Relaxed crystal structures

Co2SnGe (P21/c), relaxed in r2SCAN:
{"group": "P2_1/c", "cell": {"a": 6.924, "b": 6.291, "c": 5.351, "beta": 90.16}, "sites": [["Co", "4e", 0.0904, 0.2119, 0.0047], ["Co", "4e", 0.3279, 0.7242, 0.4915], ["Sn", "4e", 0.3805, 0.0979, 0.278], ["Ge", "4e", 0.1183, 0.5525, 0.2041]]}

V2Fe4SnGe (P4/mmm), relaxed in r2SCAN:
{"group": "P4/mmm", "cell": {"a": 4.135, "c": 6.003}, "sites": [["Sn", "1a", 0, 0, 0], ["Ge", "1d", 0.5, 0.5, 0.5], ["V", "1c", 0.5, 0.5, 0], ["V", "1b", 0, 0, 0.5], ["Fe", "4i", 0, 0.5, 0.2623]]}

TiTaFe4SnGe (P4/mmm), relaxed in r2SCAN:
{"group": "P4/mmm", "cell": {"a": 4.296, "c": 5.9}, "sites": [["Sn", "1a", 0, 0, 0], ["Ge", "1d", 0.5, 0.5, 0.5], ["Ta", "1c", 0.5, 0.5, 0], ["Ti", "1b", 0, 0, 0.5], ["Fe", "4i", 0, 0.5, 0.259]]}

Ti2Fe2Co2SnGe (P-4m2), relaxed in r2SCAN:
{"group": "P-4m2", "cell": {"a": 4.17, "c": 6.043}, "sites": [["Sn", "1a", 0, 0, 0], ["Ge", "1c", 0.5, 0.5, 0.5], ["Ti", "1b", 0.5, 0.5, 0], ["Ti", "1d", 0, 0, 0.5], ["Fe", "2g", 0, 0.5, 0.2615], ["Co", "2g", 0, 0.5, 0.7387]]}

YCr6Sn2Ge4 (P6/mmm), relaxed in PBEsol:
{"group": "P6/mmm", "cell": {"a": 5.097, "c": 8.594}, "sites": [["Y", "1a", 0, 0, 0], ["Cr", "6i", 0.5, 0, 0.2376], ["Ge", "2c", "1/3", "2/3", 0], ["Sn", "2d", "1/3", "2/3", 0.5], ["Ge", "2e", 0, 0, 0.3346]]}

Ti2Mn4SnGe (P4/mmm), relaxed in PBEsol:
{"group": "P4/mmm", "cell": {"a": 4.182, "c": 5.949}, "sites": [["Sn", "1a", 0, 0, 0], ["Ge", "1d", 0.5, 0.5, 0.5], ["Ti", "1c", 0.5, 0.5, 0], ["Ti", "1b", 0, 0, 0.5], ["Mn", "4i", 0, 0.5, 0.2639]]}

Mg2Fe2SnGe (P4mm), relaxed in PBEsol:
{"group": "P4mm", "cell": {"a": 3.992, "c": 6.336}, "sites": [["Fe", "2c", 0.5, 0, 0], ["Ge", "1a", 0, 0, 0.2124], ["Sn", "1b", 0.5, 0.5, 0.7452], ["Mg", "1b", 0.5, 0.5, 0.2954], ["Mg", "1a", 0, 0, 0.6683]]}

Mg3Fe3SnGe2 (Pmmn), relaxed in r2SCAN:
{"group": "Pmmn", "origin": 2, "cell": {"a": 3.891, "b": 11.755, "c": 6.708}, "sites": [["Sn", "2a", 0.25, 0.25, 0.2681], ["Ge", "4e", 0.25, 0.5843, 0.2417], ["Mg", "2a", 0.25, 0.25, 0.6902], ["Mg", "4e", 0.25, 0.5707, 0.6603], ["Fe", "2b", 0.25, 0.75, 0.0025], ["Fe", "4e", 0.25, 0.4201, -0.0005]]}

TiTaFe4SnGe (P4/mmm), relaxed in r2SCAN:
{"group": "P4/mmm", "cell": {"a": 4.228, "c": 6.116}, "sites": [["Sn", "1a", 0, 0, 0], ["Ge", "1d", 0.5, 0.5, 0.5], ["Ti", "1c", 0.5, 0.5, 0], ["Ta", "1b", 0, 0, 0.5], ["Fe", "4i", 0, 0.5, 0.2595]]}

Y2Fe4SnGe3 (Amm2), relaxed in r2SCAN:
{"group": "Amm2", "cell": {"a": 5.664, "b": 5.688, "c": 11.03}, "sites": [["Y", "2a", 0, 0, 0.0023], ["Y", "2b", 0.5, 0, 0.5], ["Fe", "8f", 0.2744, 0.2776, 0.2385], ["Sn", "2a", 0, 0, 0.3659], ["Ge", "2a", 0, 0, 0.6095], ["Ge", "2b", 0.5, 0, 0.1132], ["Ge", "2b", 0.5, 0, 0.8893]]}

Ti3V2Fe10Sn2Ge2Sb (I4/mmm), relaxed in r2SCAN:
{"group": "I4/mmm", "cell": {"a": 4.248, "c": 29.447}, "sites": [["Sb", "2a", 0, 0, 0], ["Ti", "2b", 0, 0, 0.5], ["V", "4e", 0, 0, 0.0988], ["Ge", "4e", 0, 0, 0.4021], ["Sn", "4e", 0, 0, 0.198], ["Ti", "4e", 0, 0, 0.3025], ["Fe", "8g", 0, 0.5, 0.0516], ["Fe", "8g", 0, 0.5, 0.1439], ["Fe", "4d", 0, 0.5, 0.25]]}

Sc2Co4SnGe (P4/mmm), relaxed in PBEsol:
{"group": "P4/mmm", "cell": {"a": 4.234, "c": 6.019}, "sites": [["Sn", "1a", 0, 0, 0], ["Ge", "1d", 0.5, 0.5, 0.5], ["Sc", "1c", 0.5, 0.5, 0], ["Sc", "1b", 0, 0, 0.5], ["Co", "4i", 0, 0.5, 0.2623]]}

La2Fe4SnGe3 (Amm2), relaxed in PBEsol:
{"group": "Amm2", "cell": {"a": 5.782, "b": 5.775, "c": 10.627}, "sites": [["La", "2a", 0, 0, 0.0143], ["La", "2b", 0.5, 0, 0.501], ["Fe", "8f", 0.2752, 0.2792, 0.2478], ["Sn", "2a", 0, 0, 0.3585], ["Ge", "2a", 0, 0, 0.6333], ["Ge", "2b", 0.5, 0, 0.1379], ["Ge", "2b", 0.5, 0, 0.8872]]}

Lu2Fe4SnGeSi2 (Amm2), relaxed in r2SCAN:
{"group": "Amm2", "cell": {"a": 5.613, "b": 5.495, "c": 10.772}, "sites": [["Lu", "2a", 0, 0, 0.002], ["Lu", "2b", 0.5, 0, 0.4964], ["Fe", "8f", 0.2827, 0.2676, 0.2352], ["Sn", "2a", 0, 0, 0.367], ["Ge", "2a", 0, 0, 0.6108], ["Si", "2b", 0.5, 0, 0.1015], ["Si", "2b", 0.5, 0, 0.8853]]}

Ti4Fe7CuSn2Ge2 (Cmm2), relaxed in r2SCAN:
{"group": "Cmm2", "cell": {"a": 8.441, "b": 8.445, "c": 6.069}, "sites": [["Cu", "2a", 0, 0, 0.989], ["Fe", "2a", 0, 0, 0.5258], ["Fe", "2b", 0, 0.5, 0.9991], ["Fe", "2b", 0, 0.5, 0.5145], ["Fe", "4c", 0.25, 0.25, 0.9963], ["Fe", "4c", 0.25, 0.25, 0.5181], ["Sn", "4d", 0.2474, 0, 0.2573], ["Ge", "4e", 0, 0.253, 0.7543], ["Ti", "4e", 0, 0.2546, 0.2638], ["Ti", "4d", 0.2571, 0, 0.7526]]}

Ti2Fe2Co2SnGe (P4mm), relaxed in r2SCAN:
{"group": "P4mm", "cell": {"a": 4.166, "c": 6.053}, "sites": [["Sn", "1a", 0, 0, 0], ["Ge", "1b", 0.5, 0.5, 0.4956], ["Ti", "1b", 0.5, 0.5, 0.0048], ["Ti", "1a", 0, 0, 0.4961], ["Fe", "2c", 0.5, 0, 0.261], ["Co", "2c", 0.5, 0, 0.7381]]}
